Relaxed structures from a DFT study of the aqueous oxidation of the Si-Si bond of SiH3-SiH3 (a cluster model of silicon) by H2O2 with F⁻; 3 further explicit waters, its parts already together, multistep oxidation

They can include metastable forms and fragments. Learned potentials proposed many of the starting structures.

The reactants' complex (1 F, 14 H, 5 O and 2 Si atoms, charge -1, singlet), relaxed in B3LYP-D4 in a continuum of water:
22
pbc="F F F"
Si -1.18 -0.009 1.624
Si 0.065 -1.902 2.249
O 1.707 -0.02 0.218
O 2.309 -0.95 -0.711
F 1.009 1.883 -1.31
O -0.694 0.559 -2.718
O 0.097 -1.916 -1.922
O -0.215 3.752 0.034
H -1.572 -0.075 0.194
H -2.431 0.073 2.43
H -0.416 1.243 1.859
H -0.727 -2.752 3.181
H 0.408 -2.735 1.069
H 1.316 -1.515 2.95
H 1.454 0.758 -0.376
H 1.513 -1.38 -1.133
H -1.575 0.798 -2.394
H -0.056 1.114 -2.179
H -0.523 -2.251 -1.256
H -0.282 -1.046 -2.215
H -0.461 3.34 0.875
H 0.254 3.031 -0.468

The products' complex (1 F, 14 H, 5 O and 2 Si atoms, charge -1, singlet), relaxed in B3LYP-D4 in a continuum of water:
22
pbc="F F F"
Si -1.331 -3.051 -0.912
Si -1.435 0.008 -0.256
O 1.634 2.563 1.674
O -0.698 -1.665 -0.327
F -2.178 1.665 -0.163
O -0.742 3.764 0.787
O 1.89 -1.554 0.343
O 2.378 1.007 -0.455
H -1.744 -2.918 -2.338
H -2.531 -3.483 -0.143
H -0.306 -4.124 -0.822
H -2.811 -0.54 -0.431
H -0.863 0.224 1.097
H -0.669 0.453 -1.452
H 1.411 1.949 2.389
H 0.932 -1.656 0.088
H -1.267 3.012 0.437
H 0.089 3.35 1.113
H 1.737 1.163 -1.166
H 2.365 -2.21 -0.19
H 2.232 0.062 -0.191
H 1.908 1.982 0.919

An intermediate (1 F, 14 H, 5 O and 2 Si atoms, charge -1, singlet), relaxed in B3LYP-D4 in a continuum of water:
22
pbc="F F F"
Si -1.448 -0.572 -0.991
Si 0.008 -2.423 -0.85
O -0.455 0.135 0.606
O -0.978 1.412 1.074
F 2.734 2.269 -0.478
O 2.086 0.433 0.895
O 0.166 3.199 -0.676
O -0.954 -1.469 2.732
H -1.047 0.675 -1.707
H -2.679 -0.494 -0.15
H -2.153 -1.219 -2.22
H 0.654 -2.625 -2.181
H -0.8 -3.652 -0.593
H 1.106 -2.413 0.158
H 2.477 1.439 0.115
H -0.577 2.06 0.437
H 2.527 -0.393 0.643
H 1.084 0.275 0.76
H 1.112 2.936 -0.687
H -0.172 2.937 -1.546
H -1.908 -1.631 2.708
H -0.782 -0.88 1.951

An intermediate (1 F, 14 H, 5 O and 2 Si atoms, charge -1, singlet), relaxed in B3LYP-D4 in a continuum of water:
22
pbc="F F F"
Si -1.228 -2.362 -0.056
Si 0.685 -1.397 -1.044
O -0.148 0.376 -0.571
O 0.636 1.509 -1.046
F 1.021 1.887 2.97
O 2.665 1.711 0.797
O -0.872 1.025 1.811
O -2.418 0.722 -2.012
H -1.902 -3.221 -1.075
H -0.791 -3.284 1.035
H -2.28 -1.482 0.525
H 0.663 -0.926 -2.46
H 1.857 -0.982 -0.218
H 1.234 -2.818 -1.37
H -0.596 0.76 0.86
H 1.375 1.564 -0.385
H 3.076 0.833 0.82
H 2.172 1.778 1.644
H 0.17 1.523 2.469
H -1.566 1.696 1.716
H -1.584 0.588 -1.489
H -2.17 0.501 -2.922
